Relaxed structures: Fd-3m Pd13Te3(100) on Fm-3m TiN(100)

1 cell of Pd13Te3(100) on 9 of TiN(100), with [01-1] along [011]; the film is strained by −0.4% and −0.4% in the plane and +0.7% along its normal. The learned potential PET-MAD placed the film on the substrate, for up to three pairs of terminations. DFT then relaxed up to 6 Å on each side of the interface, with the rest of the substrate held and the rest of the film rigid, and the same atoms of each slab alone.

The interface (54 N, 52 Pd, 12 Te and 54 Ti atoms), relaxed in r2SCAN+rVV10:
172
Lattice="8.9787 0 0 0 8.9787 0 0 0 38.4" pbc="T T F"
N 0.001 0 7.142
N 2.994 0 7.142
N 5.987 0 7.142
N 0.001 2.993 7.142
N 2.994 2.993 7.142
N 5.987 2.993 7.142
N 0.001 5.985 7.142
N 2.994 5.985 7.142
N 5.987 5.985 7.142
Ti 1.496 1.494 7.324
Ti 4.489 1.494 7.324
Ti 7.482 1.494 7.324
Ti 1.496 4.487 7.324
Ti 4.489 4.487 7.324
Ti 7.482 4.487 7.324
Ti 1.496 7.48 7.324
Ti 4.489 7.48 7.324
Ti 7.482 7.48 7.324
N 1.496 1.495 9.305
N 4.489 1.495 9.305
N 7.482 1.495 9.305
Ti 2.991 2.991 9.325
Ti 5.984 2.991 9.325
Ti 8.976 2.991 9.325
N 1.496 4.488 9.305
N 4.489 4.488 9.305
N 7.482 4.488 9.305
Ti 2.991 5.984 9.325
Ti 5.984 5.984 9.325
Ti 8.976 5.984 9.325
N 1.496 7.481 9.305
N 4.489 7.481 9.305
N 7.482 7.481 9.305
Ti 2.991 8.977 9.325
Ti 5.984 8.977 9.325
Ti 8.976 8.977 9.325
Ti 1.494 1.496 11.405
Ti 4.487 1.496 11.405
Ti 7.48 1.496 11.405
N -0.001 2.992 11.435
N 2.992 2.992 11.435
N 5.985 2.992 11.435
Ti 1.494 4.489 11.405
Ti 4.487 4.489 11.405
Ti 7.48 4.489 11.405
N -0.001 5.984 11.435
N 2.992 5.984 11.435
N 5.985 5.984 11.435
Ti 1.494 7.482 11.405
Ti 4.487 7.482 11.405
Ti 7.48 7.482 11.405
N -0.001 8.977 11.435
N 2.992 8.977 11.435
N 5.985 8.977 11.435
Ti 0.001 -0.001 13.537
Ti 2.989 -0.001 13.537
Ti 5.984 0.002 13.529
N 1.495 1.495 13.513
N 4.486 1.496 13.499
N 7.482 1.496 13.499
Ti 2.994 2.99 13.527
Ti 5.984 2.991 13.546
Ti 8.974 2.99 13.527
N 1.495 4.487 13.515
N 4.489 4.486 13.5
N 7.48 4.486 13.5
Ti 2.992 5.983 13.529
Ti 5.984 5.978 13.534
Ti 8.976 5.983 13.529
N 1.495 7.48 13.516
N 4.487 7.481 13.511
N 7.482 7.481 13.511
Ti 1.494 1.525 15.601
Ti 4.481 1.484 15.601
Ti 7.487 1.484 15.601
Ti 1.495 4.475 15.607
Ti 4.458 4.49 15.607
Ti 7.51 4.489 15.607
N 5.984 5.969 15.633
Ti 1.495 7.465 15.625
Ti 4.497 7.486 15.602
Ti 7.471 7.486 15.602
N 5.984 0.005 15.68
N 3 2.988 15.682
N 5.984 2.989 15.681
N 8.968 2.988 15.682
N -0.001 5.987 15.687
N 2.99 5.987 15.687
N 0.005 8.977 15.673
N 2.985 8.977 15.674
Ti 2.991 0.033 17.704
Ti 5.984 0.028 17.749
Ti 8.977 0.033 17.703
N 4.477 1.49 17.691
N 7.491 1.489 17.691
Ti 5.984 2.975 17.702
N 1.495 4.502 17.664
N 4.48 4.491 17.708
N 7.488 4.491 17.708
Ti 3.014 5.967 17.739
Ti 5.984 5.959 17.667
Ti 8.954 5.966 17.739
N 1.495 7.479 17.743
N 4.492 7.46 17.695
N 7.477 7.46 17.692
N 1.495 1.492 17.761
Ti 3.031 2.983 17.785
Ti 8.937 2.983 17.787
Pd 1.495 4.499 19.728
Pd 4.246 7.785 19.778
Pd 7.719 7.779 19.773
Pd 1.497 1.357 19.931
Pd 1.494 7.277 19.97
Pd 5.983 1.07 20.28
Pd 3.741 3.08 20.36
Pd 8.23 3.08 20.366
Te 5.982 5.437 20.426
Te 3.628 0.737 21.462
Te 8.34 0.731 21.452
Pd 3.668 5.536 21.544
Pd 8.296 5.538 21.549
Pd 5.983 3.329 21.785
Pd 5.988 7.581 21.83
Pd 1.497 3.856 22.249
Te 1.493 6.484 22.604
Pd 1.491 1.107 23.006
Pd 5.988 0.981 23.311
Pd 3.802 3.003 23.289
Pd 8.165 3.023 23.288
Pd 3.75 7.831 23.301
Pd 8.219 7.845 23.311
Pd 5.981 5.448 23.538
Pd 3.265 5.389 24.511
Pd 8.7 5.4 24.517
Pd 1.496 3.17 24.937
Te 5.984 3.205 24.855
Pd 1.495 7.746 24.941
Te 5.982 7.701 24.873
Pd 3.56 0.946 24.972
Pd 8.408 0.973 24.97
Pd 5.984 0.962 26.287
Te 1.493 0.961 26.441
Pd 3.856 3.316 26.443
Pd 8.118 3.322 26.439
Pd 5.985 5.452 26.441
Pd 3.852 7.577 26.439
Pd 8.113 7.584 26.441
Pd 1.496 5.451 26.558
Pd 1.498 3.049 27.882
Pd 1.494 7.855 27.882
Pd 3.761 0.958 28.022
Pd 8.211 0.964 28.021
Te 3.695 5.447 28.031
Te 8.273 5.452 28.03
Pd 5.986 2.915 28.186
Pd 5.981 7.978 28.185
Pd 5.984 5.444 29.318
Pd 3.598 3.313 29.621
Pd 8.374 3.317 29.616
Pd 3.59 7.577 29.622
Pd 8.372 7.587 29.62
Pd 1.5 0.968 29.664
Pd 1.494 5.456 29.742
Te 5.987 0.955 29.878
Pd 5.988 3.3 31.047
Pd 5.981 7.586 31.045
Pd 3.781 0.952 31.08
Pd 8.198 0.964 31.079
Te 1.493 3.116 31.218
Pd 7.836 5.448 31.244
Te 1.491 7.807 31.222
Pd 4.143 5.443 31.252

The strained slab of Fd-3m Pd13Te3(100) alone (52 Pd and 12 Te atoms), relaxed in r2SCAN+rVV10:
64
Lattice="8.9787 0 0 0 8.9787 0 0 0 25.6" pbc="T T F"
Te 5.97 5.433 7.209
Pd 1.496 0.94 7.337
Pd 1.498 5.425 7.259
Pd 3.611 3.104 7.356
Pd 8.357 3.101 7.36
Pd 3.613 7.759 7.36
Pd 8.355 7.78 7.357
Pd 5.995 0.945 7.456
Te 3.709 0.943 8.71
Te 8.271 0.95 8.726
Pd 5.983 3.386 8.702
Pd 5.987 7.482 8.7
Pd 3.791 5.43 8.804
Pd 8.172 5.441 8.788
Pd 1.496 3.349 8.984
Pd 1.492 7.507 8.98
Pd 1.501 0.94 10.305
Pd 5.985 0.945 10.402
Pd 3.861 3.067 10.411
Pd 8.107 3.087 10.405
Te 1.49 5.429 10.423
Pd 3.861 7.786 10.402
Pd 8.108 7.794 10.41
Pd 5.987 5.436 10.584
Pd 3.567 5.429 11.877
Pd 8.4 5.438 11.882
Pd 1.497 3.193 11.995
Te 5.985 3.174 12.012
Pd 1.495 7.671 11.994
Te 5.982 7.696 12.012
Pd 3.56 0.929 12.134
Pd 8.408 0.957 12.132
Pd 5.984 0.946 13.449
Te 1.493 0.944 13.603
Pd 3.856 3.299 13.605
Pd 8.118 3.306 13.601
Pd 5.985 5.435 13.603
Pd 3.852 7.56 13.602
Pd 8.113 7.567 13.603
Pd 1.496 5.435 13.72
Pd 1.498 3.032 15.044
Pd 1.494 7.839 15.044
Pd 3.761 0.941 15.184
Pd 8.212 0.947 15.183
Te 3.695 5.431 15.193
Te 8.273 5.436 15.192
Pd 5.986 2.898 15.348
Pd 5.981 7.961 15.347
Pd 5.984 5.428 16.48
Pd 1.5 0.951 16.826
Pd 3.598 3.296 16.783
Pd 8.374 3.301 16.779
Pd 3.59 7.561 16.784
Pd 8.372 7.57 16.782
Pd 1.495 5.439 16.904
Te 5.987 0.938 17.041
Pd 3.781 0.936 18.242
Pd 8.199 0.948 18.242
Pd 5.989 3.284 18.209
Pd 5.981 7.569 18.207
Te 1.493 3.099 18.38
Pd 4.143 5.426 18.414
Pd 7.837 5.432 18.406
Te 1.491 7.791 18.385

The interface (54 N, 52 Pd, 12 Te and 54 Ti atoms), relaxed in r2SCAN+rVV10:
172
Lattice="8.9787 0 0 0 8.9787 0 0 0 38.4" pbc="T T F"
N 0.001 0 6.804
N 2.994 0 6.804
N 5.987 0 6.804
N 0.001 2.993 6.804
N 2.994 2.993 6.804
N 5.987 2.993 6.804
N 0.001 5.985 6.804
N 2.994 5.985 6.804
N 5.987 5.985 6.804
Ti 1.496 1.494 6.986
Ti 4.489 1.494 6.986
Ti 7.482 1.494 6.986
Ti 1.496 4.487 6.986
Ti 4.489 4.487 6.986
Ti 7.482 4.487 6.986
Ti 1.496 7.48 6.986
Ti 4.489 7.48 6.986
Ti 7.482 7.48 6.986
N 1.496 1.495 8.967
N 4.489 1.495 8.967
N 7.482 1.495 8.967
Ti 2.991 2.991 8.987
Ti 5.984 2.991 8.987
Ti 8.976 2.991 8.987
N 1.496 4.488 8.967
N 4.489 4.488 8.967
N 7.482 4.488 8.967
Ti 2.991 5.984 8.987
Ti 5.984 5.984 8.987
Ti 8.976 5.984 8.987
N 1.496 7.481 8.967
N 4.489 7.481 8.967
N 7.482 7.481 8.967
Ti 2.991 8.977 8.987
Ti 5.984 8.977 8.987
Ti 8.976 8.977 8.987
Ti 1.494 1.496 11.068
Ti 4.487 1.496 11.068
Ti 7.48 1.496 11.068
N -0.001 2.992 11.097
N 2.992 2.992 11.097
N 5.985 2.992 11.097
Ti 1.494 4.489 11.068
Ti 4.487 4.489 11.068
Ti 7.48 4.489 11.068
N -0.001 5.984 11.097
N 2.992 5.984 11.097
N 5.985 5.984 11.097
Ti 1.494 7.482 11.068
Ti 4.487 7.482 11.068
Ti 7.48 7.482 11.068
N -0.001 8.977 11.097
N 2.992 8.977 11.097
N 5.985 8.977 11.097
Ti 2.99 0.003 13.198
N 1.493 1.496 13.185
N 4.488 1.493 13.159
N 7.48 1.497 13.175
Ti 0.002 2.998 13.201
Ti 2.993 2.991 13.187
Ti 5.978 2.989 13.185
N 1.494 4.491 13.171
N 4.487 4.489 13.15
N 7.482 4.487 13.171
Ti 2.986 5.987 13.2
Ti 5.989 5.99 13.196
Ti 8.977 5.991 13.205
N 1.494 7.485 13.181
N 4.486 7.482 13.16
N 7.481 7.486 13.164
Ti 5.982 8.976 13.194
Ti 8.976 8.97 13.193
Ti 4.496 4.468 15.247
N 5.984 0.002 15.334
Ti 1.49 1.479 15.291
Ti 4.47 1.497 15.255
Ti 7.488 1.488 15.275
N 2.986 2.99 15.339
N 5.985 2.984 15.327
N 8.975 3.001 15.329
Ti 1.508 4.483 15.274
Ti 7.461 4.497 15.256
N 0.007 5.995 15.35
N 2.992 5.991 15.324
N 5.984 5.995 15.318
Ti 1.495 7.515 15.287
Ti 4.49 7.497 15.259
Ti 7.496 7.495 15.267
N 8.976 0 15.366
N 2.995 8.973 15.355
Ti 8.952 3.062 17.336
N 4.498 4.476 17.261
Ti 3.043 5.966 17.345
N 4.508 7.484 17.333
N 1.516 1.484 17.379
N 4.476 1.489 17.364
N 7.464 1.507 17.374
Ti 3.039 2.976 17.424
Ti 5.919 2.97 17.419
N 1.48 4.507 17.41
N 7.493 4.503 17.361
Ti 0.01 6.029 17.374
Ti 5.975 6.002 17.35
N 7.477 7.48 17.381
Ti 5.974 8.963 17.417
N 1.509 7.477 17.454
Ti 3.035 8.97 17.45
Ti 8.947 8.968 17.483
Pd 0.965 1.853 19.384
Pd 7.363 4.246 19.422
Pd 7.155 1.323 19.543
Pd 2.284 4.428 19.574
Pd 2.425 7.289 19.638
Pd 5.219 8.276 19.899
Pd 4.825 2.933 19.966
Pd 8.968 8.167 19.982
Te 4.686 5.547 20.065
Pd 3.098 0.888 20.491
Pd 7.082 6.345 21.086
Te 0.312 3.658 21.215
Te 7.102 8.829 21.715
Pd 0.738 6.121 21.809
Pd 0.589 1.15 21.994
Pd 2.899 3.389 22.085
Pd 6.865 3.555 22.051
Pd 5.037 1.36 22.232
Te 2.719 8.011 22.279
Pd 4.911 5.612 22.618
Pd 5.026 8.035 23.685
Pd 2.62 1.208 23.834
Pd 7.465 5.869 23.792
Pd 7.387 1.255 23.859
Te 4.944 3.365 23.86
Pd 0.484 3.56 23.866
Pd 2.548 5.829 23.858
Pd 0.444 8.04 23.872
Pd 7.042 3.53 25.281
Pd 2.911 3.557 25.284
Te 0.486 1.301 25.417
Pd 4.976 1.299 25.418
Te 0.487 5.791 25.417
Pd 4.977 5.789 25.417
Pd 2.911 8.046 25.551
Pd 7.041 8.019 25.554
Pd 0.484 8.111 26.833
Pd 2.651 1.438 26.997
Pd 7.301 1.415 26.995
Pd 0.497 3.558 26.962
Pd 2.559 5.69 27.03
Pd 7.392 5.66 27.035
Te 4.971 7.944 27.03
Pd 4.986 3.413 27.124
Pd 4.978 5.766 28.398
Pd 4.973 1 28.535
Pd 7.198 8.036 28.587
Pd 2.741 8.059 28.591
Pd 0.485 1.31 28.668
Te 7.221 3.525 28.663
Te 2.761 3.561 28.65
Pd 0.485 6.343 28.83
Pd 0.501 3.837 29.945
Pd 4.985 3.384 30.117
Pd 7.094 5.637 30.129
Pd 2.858 5.658 30.134
Pd 7.173 1.436 30.206
Pd 2.77 1.472 30.194
Pd 4.971 7.649 30.232
Te 0.463 8.431 30.392
Pd 2.688 8 31.536
Te 4.96 0.866 31.607
Pd 0.488 6.106 31.558
Pd 7.239 7.966 31.556

The strained slab of Fd-3m Pd13Te3(100) alone (52 Pd and 12 Te atoms), relaxed in r2SCAN+rVV10:
64
Lattice="8.9787 0 0 0 8.9787 0 0 0 25.6" pbc="T T F"
Pd 7.207 3.436 6.633
Te 4.961 5.335 6.59
Pd 0.477 1.613 6.662
Pd 2.687 3.487 6.681
Te 0.438 3.929 7.762
Pd 4.963 3.174 8.008
Pd 2.786 5.894 8.028
Pd 7.166 5.857 7.996
Pd 7.069 1.147 8.101
Pd 2.873 1.174 8.097
Pd 4.989 7.843 8.069
Pd 0.502 8.321 8.269
Pd 0.484 1.865 9.385
Pd 0.486 5.724 9.526
Te 2.779 8.018 9.515
Te 7.204 7.978 9.503
Pd 7.198 3.526 9.644
Pd 2.746 3.547 9.657
Pd 4.981 5.452 9.698
Pd 4.974 1.262 9.828
Pd 4.987 7.88 11.077
Pd 7.396 1.128 11.169
Pd 2.551 1.158 11.172
Te 4.972 3.42 11.206
Pd 2.643 5.913 11.207
Pd 7.311 5.889 11.213
Pd 0.495 7.987 11.214
Pd 0.484 3.596 11.384
Pd 2.911 3.534 12.667
Pd 7.043 3.506 12.665
Te 0.486 1.278 12.8
Pd 4.976 1.276 12.802
Te 0.487 5.768 12.801
Pd 4.977 5.766 12.801
Pd 2.911 8.023 12.935
Pd 7.041 7.995 12.938
Pd 0.484 8.088 14.217
Pd 0.497 3.535 14.345
Pd 2.651 1.414 14.38
Pd 7.301 1.392 14.379
Pd 7.392 5.637 14.418
Pd 2.56 5.667 14.414
Te 4.971 7.921 14.414
Pd 4.986 3.39 14.508
Pd 4.978 5.742 15.782
Pd 4.974 0.976 15.919
Te 2.761 3.538 16.034
Te 7.221 3.502 16.047
Pd 2.741 8.036 15.975
Pd 7.198 8.013 15.971
Pd 0.485 1.287 16.052
Pd 0.485 6.32 16.214
Pd 0.501 3.814 17.329
Pd 4.985 3.361 17.5
Pd 2.858 5.634 17.518
Pd 7.094 5.613 17.512
Pd 2.77 1.449 17.577
Pd 7.173 1.413 17.59
Pd 4.971 7.625 17.616
Te 0.463 8.408 17.775
Pd 0.488 6.082 18.941
Pd 7.239 7.943 18.94
Pd 2.688 7.977 18.919
Te 4.96 0.843 18.991

The interface (54 N, 52 Pd, 12 Te and 54 Ti atoms), relaxed in r2SCAN+rVV10:
172
Lattice="8.9787 0 0 0 8.9787 0 0 0 38.4" pbc="T T F"
N 0.001 0 6.698
N 2.994 0 6.698
N 5.987 0 6.698
N 0.001 2.993 6.698
N 2.994 2.993 6.698
N 5.987 2.993 6.698
N 0.001 5.985 6.698
N 2.994 5.985 6.698
N 5.987 5.985 6.698
Ti 1.496 1.494 6.88
Ti 4.489 1.494 6.88
Ti 7.482 1.494 6.88
Ti 1.496 4.487 6.88
Ti 4.489 4.487 6.88
Ti 7.482 4.487 6.88
Ti 1.496 7.48 6.88
Ti 4.489 7.48 6.88
Ti 7.482 7.48 6.88
N 1.496 1.495 8.861
N 4.489 1.495 8.861
N 7.482 1.495 8.861
Ti 2.991 2.991 8.881
Ti 5.984 2.991 8.881
Ti 8.976 2.991 8.881
N 1.496 4.488 8.861
N 4.489 4.488 8.861
N 7.482 4.488 8.861
Ti 2.991 5.984 8.881
Ti 5.984 5.984 8.881
Ti 8.976 5.984 8.881
N 1.496 7.481 8.861
N 4.489 7.481 8.861
N 7.482 7.481 8.861
Ti 2.991 8.977 8.881
Ti 5.984 8.977 8.881
Ti 8.976 8.977 8.881
Ti 1.494 1.496 10.961
Ti 4.487 1.496 10.961
Ti 7.48 1.496 10.961
N -0.001 2.992 10.991
N 2.992 2.992 10.991
N 5.985 2.992 10.991
Ti 1.494 4.489 10.961
Ti 4.487 4.489 10.961
Ti 7.48 4.489 10.961
N -0.001 5.984 10.991
N 2.992 5.984 10.991
N 5.985 5.984 10.991
Ti 1.494 7.482 10.961
Ti 4.487 7.482 10.961
Ti 7.48 7.482 10.961
N -0.001 8.977 10.991
N 2.992 8.977 10.991
N 5.985 8.977 10.991
Ti 0 0.006 13.091
Ti 5.986 0.003 13.086
N 1.495 1.5 13.069
N 4.486 1.497 13.071
N 7.481 1.502 13.054
Ti 2.993 2.998 13.087
Ti 5.983 3 13.091
Ti 8.973 2.996 13.084
N 1.494 4.493 13.052
N 4.489 4.496 13.059
N 7.481 4.495 13.056
Ti 0 5.992 13.091
Ti 2.994 5.992 13.085
Ti 5.984 5.989 13.098
N 1.497 7.486 13.063
N 4.488 7.486 13.057
N 7.48 7.487 13.072
Ti 2.99 8.977 13.098
N 0.008 0.019 15.249
N 2.988 0 15.245
N 5.98 0.003 15.227
Ti 1.504 1.506 15.165
Ti 4.481 1.511 15.161
Ti 7.473 1.491 15.16
N 2.984 2.996 15.237
N 5.986 3.012 15.215
N 8.975 3.002 15.212
Ti 1.519 4.511 15.154
Ti 4.454 4.478 15.165
Ti 7.486 4.51 15.155
N 2.997 6 15.238
N 5.981 5.993 15.225
N 8.976 5.993 15.232
Ti 1.482 7.484 15.175
Ti 4.477 7.489 15.167
Ti 7.508 7.512 15.166
N 4.473 1.499 17.227
N 7.475 1.53 17.236
N 1.51 4.496 17.172
Ti 5.965 5.983 17.232
N 7.479 7.477 17.225
Ti 5.983 0.012 17.27
Ti 0.023 0.052 17.324
N 1.5 1.492 17.328
Ti 2.955 3.009 17.328
Ti 6.003 3.025 17.254
Ti 8.932 3.05 17.251
N 4.498 4.513 17.273
N 7.478 4.504 17.275
Ti 0.014 5.981 17.302
N 1.489 7.505 17.302
N 4.49 7.482 17.283
Ti 2.987 8.933 17.282
Ti 3 5.979 17.351
Pd 7.357 7.843 19.226
Pd 4.815 1.341 19.254
Pd 0.827 2.07 19.458
Pd 3.24 3.711 19.841
Te 0.734 4.734 19.973
Pd 2.789 6.404 20.036
Te 5.877 3.622 20.284
Pd 7.398 1.296 20.501
Pd 0.669 8.335 20.622
Pd 5.063 8.036 20.796
Pd 2.807 1.083 20.918
Pd 7.36 5.764 20.884
Pd 4.826 5.412 21.91
Pd 5.13 1.753 22.046
Te 7.387 8.151 22.071
Pd 0.541 1.572 22.312
Te 2.828 7.91 22.265
Pd 2.777 3.504 22.445
Pd 7.418 3.486 22.414
Pd 0.733 5.731 22.387
Pd 0.566 8.118 23.698
Pd 3.008 1.129 23.82
Pd 7.135 5.973 23.767
Pd 5.129 8.061 23.802
Pd 7.196 1.177 23.874
Te 0.615 3.585 23.884
Pd 3.008 5.896 23.917
Pd 5.103 3.597 24.025
Pd 2.674 3.554 25.309
Pd 7.521 3.581 25.311
Pd 0.607 1.323 25.446
Te 5.096 1.325 25.444
Pd 0.609 5.813 25.445
Te 5.097 5.815 25.445
Pd 2.673 8.043 25.582
Pd 7.521 8.07 25.579
Pd 5.1 8.066 26.817
Pd 5.091 3.589 26.996
Te 0.611 8.052 26.988
Pd 3.053 1.425 27.104
Pd 7.122 1.48 27.138
Pd 3.043 5.671 27.065
Pd 7.17 5.701 27.075
Pd 0.556 3.553 27.16
Pd 0.586 1.128 28.447
Pd 0.644 5.963 28.46
Pd 2.777 8.016 28.488
Pd 7.437 8.051 28.528
Te 2.78 3.558 28.641
Te 7.281 3.642 28.746
Pd 5.078 6.427 28.923
Pd 5.041 0.6 29.065
Pd 4.994 3.238 29.946
Pd 0.576 3.542 30.139
Pd 2.716 5.639 30.121
Pd 7.422 1.281 30.22
Pd 2.701 1.417 30.173
Pd 7.637 5.858 30.226
Pd 0.782 8.017 30.361
Te 6.158 7.951 30.891
Pd 3.582 7.993 31.049
Pd 5.153 5.545 31.472
Pd 7.152 3.595 31.579
Te 0.596 1.295 31.71

The strained slab of Fd-3m Pd13Te3(100) alone (52 Pd and 12 Te atoms), relaxed in r2SCAN+rVV10:
64
Lattice="8.9787 0 0 0 8.9787 0 0 0 25.6" pbc="T T F"
Te 0.674 5.88 6.548
Pd 7.172 8.161 6.698
Pd 5.154 1.101 6.832
Pd 3.615 3.601 7.197
Te 6.168 3.507 7.376
Pd 7.748 1.506 7.945
Pd 0.815 3.636 7.89
Pd 7.465 5.799 7.96
Pd 2.696 1.282 8.124
Pd 2.745 5.978 8.1
Pd 0.609 8.122 8.073
Pd 5.005 7.763 8.28
Pd 5.101 5.199 9.212
Pd 5.137 1.989 9.363
Te 7.307 8.263 9.437
Te 2.798 8.171 9.572
Pd 7.477 3.651 9.729
Pd 0.646 1.58 9.826
Pd 2.808 3.626 9.752
Pd 0.588 5.734 9.785
Pd 3.076 6.025 11.115
Pd 7.143 6.106 11.071
Pd 0.582 8.157 11.069
Pd 3.075 1.301 11.17
Pd 7.194 1.303 11.182
Pd 5.102 8.181 11.196
Te 0.655 3.69 11.262
Pd 5.124 3.672 11.424
Pd 2.698 3.665 12.666
Pd 7.545 3.692 12.668
Pd 0.632 1.434 12.803
Te 5.121 1.436 12.802
Pd 0.633 5.924 12.802
Te 5.122 5.926 12.802
Pd 2.697 8.154 12.939
Pd 7.545 8.182 12.936
Pd 5.125 8.177 14.174
Te 0.635 8.163 14.345
Pd 5.115 3.7 14.354
Pd 3.067 5.782 14.422
Pd 7.195 5.812 14.432
Pd 3.078 1.536 14.461
Pd 7.147 1.591 14.495
Pd 0.581 3.664 14.517
Pd 0.611 1.239 15.804
Pd 0.668 6.074 15.817
Pd 2.801 8.127 15.845
Pd 7.462 8.162 15.885
Te 2.805 3.669 15.998
Te 7.306 3.753 16.103
Pd 5.102 6.538 16.28
Pd 5.066 0.711 16.422
Pd 5.019 3.349 17.303
Pd 2.726 1.528 17.531
Pd 0.601 3.653 17.496
Pd 2.74 5.75 17.478
Pd 7.447 1.392 17.577
Pd 7.662 5.969 17.583
Pd 0.807 8.129 17.719
Te 6.182 8.062 18.248
Pd 3.607 8.104 18.407
Pd 5.178 5.656 18.829
Pd 7.177 3.706 18.936
Te 0.621 1.406 19.067
